Relaxed surfaces of CaZn3Pt12 (Im-3m)

Miller indices refer to the conventional cell with roughly a = 7.9 Å. A slab's termination, or an adsorbate's site, needn't be the most stable one. Unless it was free, the lattice is the bulk crystal's, which may come from another functional.

A (111) slab (4 Ca, 48 Pt and 12 Zn atoms), relaxed in RPBE:
64
Lattice="11.3165 0 0 5.6582 9.8003 0 0 0 22.0551" pbc="T T F"
Ca 0 0 7.037
Zn 5.658 0.071 7.521
Pt 4.206 2.428 7.543
Pt 7.11 2.428 7.543
Zn 2.89 4.865 7.521
Pt 5.658 4.943 7.543
Zn 8.426 4.865 7.521
Pt 11.316 4.917 7.647
Pt 9.916 7.342 7.647
Pt 12.717 7.342 7.647
Pt 9.904 2.567 7.686
Pt 12.729 2.567 7.686
Pt 7.175 7.293 7.686
Pt 15.458 7.293 7.686
Pt 8.588 9.74 7.686
Pt 14.045 9.74 7.686
Ca 5.658 3.267 9.842
Pt 9.856 5.69 9.844
Pt 12.777 5.69 9.844
Pt 11.316 8.221 9.844
Pt 1.394 0.805 9.882
Pt 4.214 0.791 9.927
Pt 7.103 0.791 9.927
Pt 9.922 0.805 9.882
Pt 2.792 3.254 9.927
Pt 8.525 3.254 9.927
Zn 11.316 3.266 9.906
Pt 4.236 5.756 9.927
Pt 7.081 5.756 9.927
Pt 5.658 8.19 9.882
Zn 8.486 8.168 9.906
Zn 14.147 8.168 9.906
Zn 2.828 1.633 12.149
Zn 8.488 1.633 12.149
Pt 9.894 4.045 12.128
Pt 12.739 4.045 12.128
Zn 5.658 6.535 12.149
Pt 8.45 6.546 12.128
Pt 14.183 6.546 12.128
Pt 9.872 9.01 12.128
Pt 12.761 9.01 12.128
Pt 5.658 1.58 12.211
Pt 11.316 1.61 12.173
Pt 4.197 4.11 12.211
Pt 7.119 4.11 12.211
Ca 11.316 6.534 12.213
Pt 7.053 8.995 12.173
Pt 15.58 8.995 12.173
Pt 2.93 0.06 14.369
Pt 8.387 0.06 14.369
Pt 1.517 2.507 14.369
Pt 4.258 2.458 14.408
Pt 7.059 2.458 14.408
Pt 9.8 2.507 14.369
Pt 5.658 4.884 14.408
Pt 4.246 7.233 14.369
Pt 7.071 7.233 14.369
Zn 8.549 4.936 14.534
Pt 11.316 4.857 14.513
Zn 14.084 4.936 14.534
Pt 9.864 7.372 14.513
Pt 12.768 7.372 14.513
Zn 11.316 9.73 14.534
Ca 0 0 15.018

A (111) slab with H added as an adsorbate (4 Ca, 1 H, 48 Pt and 12 Zn atoms), relaxed in RPBE with the first 32 atoms held:
65
Lattice="11.3165 0 0 5.6582 9.8003 0 0 0 22.0551" pbc="T T F"
Ca 0 0 5.787
Zn 5.658 0.071 6.271
Pt 4.206 2.428 6.293
Pt 7.11 2.428 6.293
Zn 2.89 4.865 6.271
Pt 5.658 4.943 6.293
Zn 8.426 4.865 6.271
Pt 9.904 2.567 6.436
Pt 12.729 2.567 6.436
Pt 11.316 4.917 6.397
Pt 7.175 7.293 6.436
Pt 9.916 7.342 6.397
Pt 12.717 7.342 6.397
Pt 15.458 7.293 6.436
Pt 8.588 9.74 6.436
Pt 14.045 9.74 6.436
Pt 1.394 0.805 8.632
Pt 9.922 0.805 8.632
Ca 5.658 3.267 8.592
Pt 9.856 5.69 8.594
Pt 12.777 5.69 8.594
Pt 5.658 8.19 8.632
Pt 11.316 8.221 8.594
Pt 4.214 0.791 8.677
Pt 7.103 0.791 8.677
Pt 2.792 3.254 8.677
Pt 8.525 3.254 8.677
Zn 11.316 3.266 8.656
Pt 4.236 5.756 8.677
Pt 7.081 5.756 8.677
Zn 8.486 8.168 8.656
Zn 14.147 8.168 8.656
Zn 2.835 1.637 10.89
Zn 8.482 1.637 10.89
Pt 11.316 1.61 10.917
Pt 9.899 4.043 10.875
Pt 12.734 4.043 10.875
Zn 5.658 6.527 10.89
Pt 8.451 6.551 10.875
Pt 14.182 6.551 10.875
Pt 7.053 8.995 10.917
Pt 9.868 9.006 10.875
Pt 12.765 9.006 10.875
Pt 15.58 8.995 10.917
Pt 5.658 1.578 10.963
Pt 4.196 4.111 10.963
Pt 7.121 4.111 10.963
Ca 11.316 6.534 11.01
Pt 2.924 0.064 13.104
Pt 8.392 0.064 13.104
Pt 1.517 2.5 13.104
Pt 9.799 2.5 13.104
Pt 4.252 7.236 13.104
Pt 7.065 7.236 13.104
Pt 4.256 2.457 13.156
Pt 7.06 2.457 13.156
Pt 5.658 4.886 13.156
Pt 11.316 4.82 13.333
Zn 8.547 4.935 13.278
Zn 14.086 4.935 13.278
Pt 9.832 7.39 13.333
Pt 12.801 7.39 13.333
Zn 11.316 9.731 13.278
Ca 0 0 13.764
H 11.316 6.534 14.096

A (111) slab with H added as an adsorbate (4 Ca, 1 H, 48 Pt and 12 Zn atoms), relaxed in RPBE with the first 32 atoms held:
65
Lattice="11.3165 0 0 5.6582 9.8003 0 0 0 22.0551" pbc="T T F"
Ca 0 0 5.787
Zn 5.658 0.071 6.271
Pt 4.206 2.428 6.293
Pt 7.11 2.428 6.293
Zn 2.89 4.865 6.271
Pt 5.658 4.943 6.293
Zn 8.426 4.865 6.271
Pt 9.904 2.567 6.436
Pt 12.729 2.567 6.436
Pt 11.316 4.917 6.397
Pt 7.175 7.293 6.436
Pt 9.916 7.342 6.397
Pt 12.717 7.342 6.397
Pt 15.458 7.293 6.436
Pt 8.588 9.74 6.436
Pt 14.045 9.74 6.436
Pt 1.394 0.805 8.632
Pt 9.922 0.805 8.632
Ca 5.658 3.267 8.592
Pt 9.856 5.69 8.594
Pt 12.777 5.69 8.594
Pt 5.658 8.19 8.632
Pt 11.316 8.221 8.594
Pt 4.214 0.791 8.677
Pt 7.103 0.791 8.677
Pt 2.792 3.254 8.677
Pt 8.525 3.254 8.677
Zn 11.316 3.266 8.656
Pt 4.236 5.756 8.677
Pt 7.081 5.756 8.677
Zn 8.486 8.168 8.656
Zn 14.147 8.168 8.656
Zn 2.823 1.63 10.926
Zn 8.486 1.631 10.891
Pt 11.32 1.61 10.925
Pt 9.898 4.041 10.872
Pt 12.743 4.033 10.902
Zn 5.656 6.533 10.891
Ca 11.315 6.533 10.95
Pt 14.179 6.542 10.871
Pt 8.449 6.552 10.872
Pt 7.054 8.998 10.925
Pt 9.865 9.019 10.902
Pt 12.755 9.009 10.871
Pt 15.577 8.993 10.923
Pt 5.657 1.583 10.964
Pt 4.199 4.107 10.964
Pt 7.124 4.113 10.956
Pt 8.369 0.065 13.11
Pt 9.792 2.507 13.109
Pt 4.241 7.215 13.11
Pt 7.067 7.226 13.109
Pt 2.931 0.05 13.183
Pt 1.509 2.514 13.183
Pt 4.281 2.472 13.168
Pt 7.066 2.469 13.152
Pt 5.671 4.885 13.152
Pt 11.316 4.855 13.24
Pt 9.862 7.372 13.24
Pt 12.77 7.373 13.248
Zn 8.558 4.941 13.287
Zn 14.084 4.93 13.282
Zn 11.311 9.732 13.282
Ca 16.943 9.782 13.756
H 2.125 1.227 14.273

A (111) slab with H added as an adsorbate (4 Ca, 1 H, 48 Pt and 12 Zn atoms), relaxed in RPBE with the first 32 atoms held:
65
Lattice="11.3165 0 0 5.6582 9.8003 0 0 0 22.0551" pbc="T T F"
Ca 0 0 5.787
Zn 5.658 0.071 6.271
Pt 4.206 2.428 6.293
Pt 7.11 2.428 6.293
Zn 2.89 4.865 6.271
Pt 5.658 4.943 6.293
Zn 8.426 4.865 6.271
Pt 9.904 2.567 6.436
Pt 12.729 2.567 6.436
Pt 11.316 4.917 6.397
Pt 7.175 7.293 6.436
Pt 9.916 7.342 6.397
Pt 12.717 7.342 6.397
Pt 15.458 7.293 6.436
Pt 8.588 9.74 6.436
Pt 14.045 9.74 6.436
Pt 1.394 0.805 8.632
Pt 9.922 0.805 8.632
Ca 5.658 3.267 8.592
Pt 9.856 5.69 8.594
Pt 12.777 5.69 8.594
Pt 5.658 8.19 8.632
Pt 11.316 8.221 8.594
Pt 4.214 0.791 8.677
Pt 7.103 0.791 8.677
Pt 2.792 3.254 8.677
Pt 8.525 3.254 8.677
Zn 11.316 3.266 8.656
Pt 4.236 5.756 8.677
Pt 7.081 5.756 8.677
Zn 8.486 8.168 8.656
Zn 14.147 8.168 8.656
Zn 2.825 1.626 10.891
Zn 8.487 1.626 10.907
Pt 11.301 1.603 10.929
Pt 9.87 3.998 10.919
Pt 12.726 4.029 10.873
Zn 5.657 6.526 10.894
Pt 8.45 6.527 10.876
Pt 14.178 6.54 10.873
Pt 7.05 8.992 10.924
Pt 9.867 8.998 10.869
Pt 12.754 8.999 10.878
Pt 15.575 8.991 10.924
Pt 5.653 1.573 10.961
Pt 4.193 4.109 10.959
Pt 7.109 4.095 10.973
Ca 11.307 6.514 10.953
Pt 8.357 0.036 13.12
Pt 2.935 0.054 13.109
Pt 1.534 2.502 13.109
Pt 4.243 7.223 13.112
Pt 7.065 7.215 13.111
Pt 7.034 2.428 13.168
Pt 4.254 2.459 13.15
Pt 9.799 2.476 13.209
Pt 11.32 4.845 13.247
Pt 5.649 4.878 13.162
Pt 12.764 7.351 13.246
Zn 8.544 4.915 13.28
Zn 14.084 4.929 13.292
Pt 9.849 7.353 13.251
Zn 11.305 9.711 13.286
Ca 5.659 9.795 13.78
H 9.625 1.91 14.701

A (111) slab with OH added as an adsorbate (4 Ca, 1 H, 1 O, 48 Pt and 12 Zn atoms), relaxed in RPBE with the first 32 atoms held:
66
Lattice="11.3165 0 0 5.6582 9.8003 0 0 0 22.0551" pbc="T T F"
Ca 0 0 5.787
Zn 5.658 0.071 6.271
Pt 4.206 2.428 6.293
Pt 7.11 2.428 6.293
Zn 2.89 4.865 6.271
Pt 5.658 4.943 6.293
Zn 8.426 4.865 6.271
Pt 9.904 2.567 6.436
Pt 12.729 2.567 6.436
Pt 11.316 4.917 6.397
Pt 7.175 7.293 6.436
Pt 9.916 7.342 6.397
Pt 12.717 7.342 6.397
Pt 15.458 7.293 6.436
Pt 8.588 9.74 6.436
Pt 14.045 9.74 6.436
Pt 1.394 0.805 8.632
Pt 9.922 0.805 8.632
Ca 5.658 3.267 8.592
Pt 9.856 5.69 8.594
Pt 12.777 5.69 8.594
Pt 5.658 8.19 8.632
Pt 11.316 8.221 8.594
Pt 4.214 0.791 8.677
Pt 7.103 0.791 8.677
Pt 2.792 3.254 8.677
Pt 8.525 3.254 8.677
Zn 11.316 3.266 8.656
Pt 4.236 5.756 8.677
Pt 7.081 5.756 8.677
Zn 8.486 8.168 8.656
Zn 14.147 8.168 8.656
Zn 2.827 1.632 10.889
Zn 8.499 1.627 10.909
Pt 11.319 1.609 10.925
Pt 9.868 4.023 10.917
Pt 12.737 4.043 10.873
Zn 5.658 6.536 10.89
Pt 8.457 6.549 10.866
Ca 11.319 6.533 10.948
Pt 14.184 6.548 10.873
Pt 7.052 8.996 10.924
Pt 9.873 9.002 10.866
Pt 12.767 9.043 10.917
Pt 15.583 8.993 10.925
Pt 5.637 1.584 10.957
Pt 4.2 4.109 10.954
Pt 7.105 4.127 10.956
Pt 8.332 0.024 13.133
Pt 2.948 0.065 13.106
Pt 1.543 2.513 13.102
Pt 7.032 2.474 13.123
Pt 9.804 2.573 13.133
Pt 4.253 7.209 13.103
Pt 7.076 7.216 13.106
Pt 4.255 2.467 13.165
Pt 5.649 4.883 13.165
Zn 8.545 4.949 13.284
Pt 11.349 4.878 13.251
Zn 14.094 4.93 13.307
Pt 12.766 7.333 13.252
Pt 9.863 7.372 13.253
Zn 11.303 9.725 13.284
Ca 5.677 9.789 13.818
O 9.602 0.994 14.831
H 8.995 1.344 15.499

A (111) slab with OH added as an adsorbate (4 Ca, 1 H, 1 O, 48 Pt and 12 Zn atoms), relaxed in RPBE with the first 32 atoms held:
66
Lattice="11.3165 0 0 5.6582 9.8003 0 0 0 22.0551" pbc="T T F"
Ca 0 0 5.787
Zn 5.658 0.071 6.271
Pt 4.206 2.428 6.293
Pt 7.11 2.428 6.293
Zn 2.89 4.865 6.271
Pt 5.658 4.943 6.293
Zn 8.426 4.865 6.271
Pt 9.904 2.567 6.436
Pt 12.729 2.567 6.436
Pt 11.316 4.917 6.397
Pt 7.175 7.293 6.436
Pt 9.916 7.342 6.397
Pt 12.717 7.342 6.397
Pt 15.458 7.293 6.436
Pt 8.588 9.74 6.436
Pt 14.045 9.74 6.436
Pt 1.394 0.805 8.632
Pt 9.922 0.805 8.632
Ca 5.658 3.267 8.592
Pt 9.856 5.69 8.594
Pt 12.777 5.69 8.594
Pt 5.658 8.19 8.632
Pt 11.316 8.221 8.594
Pt 4.214 0.791 8.677
Pt 7.103 0.791 8.677
Pt 2.792 3.254 8.677
Pt 8.525 3.254 8.677
Zn 11.316 3.266 8.656
Pt 4.236 5.756 8.677
Pt 7.081 5.756 8.677
Zn 8.486 8.168 8.656
Zn 14.147 8.168 8.656
Zn 2.831 1.612 10.915
Zn 8.494 1.629 10.894
Pt 11.316 1.608 10.926
Pt 9.899 4.046 10.867
Pt 12.738 4.046 10.868
Zn 5.678 6.543 10.915
Pt 8.414 6.527 10.907
Ca 11.308 6.539 10.943
Pt 14.182 6.546 10.868
Pt 7.056 8.993 10.91
Pt 12.762 9.005 10.867
Pt 15.582 8.996 10.926
Pt 9.871 9.051 10.907
Pt 5.683 1.593 10.956
Pt 4.198 4.11 10.958
Pt 7.12 4.082 10.956
Pt 8.36 0.071 13.108
Pt 4.263 2.446 13.142
Pt 1.537 2.511 13.096
Pt 9.777 2.525 13.108
Pt 5.672 4.886 13.142
Pt 4.252 7.214 13.096
Pt 7.05 2.464 13.178
Pt 11.344 4.841 13.247
Pt 7.16 7.245 13.162
Pt 12.796 7.356 13.247
Pt 8.622 9.777 13.162
Zn 8.557 4.93 13.283
Zn 14.108 4.922 13.279
Pt 9.955 7.32 13.264
Zn 11.325 9.725 13.283
Ca 11.263 0.031 13.83
O 7.226 8.895 14.971
H 7.838 8.542 15.633
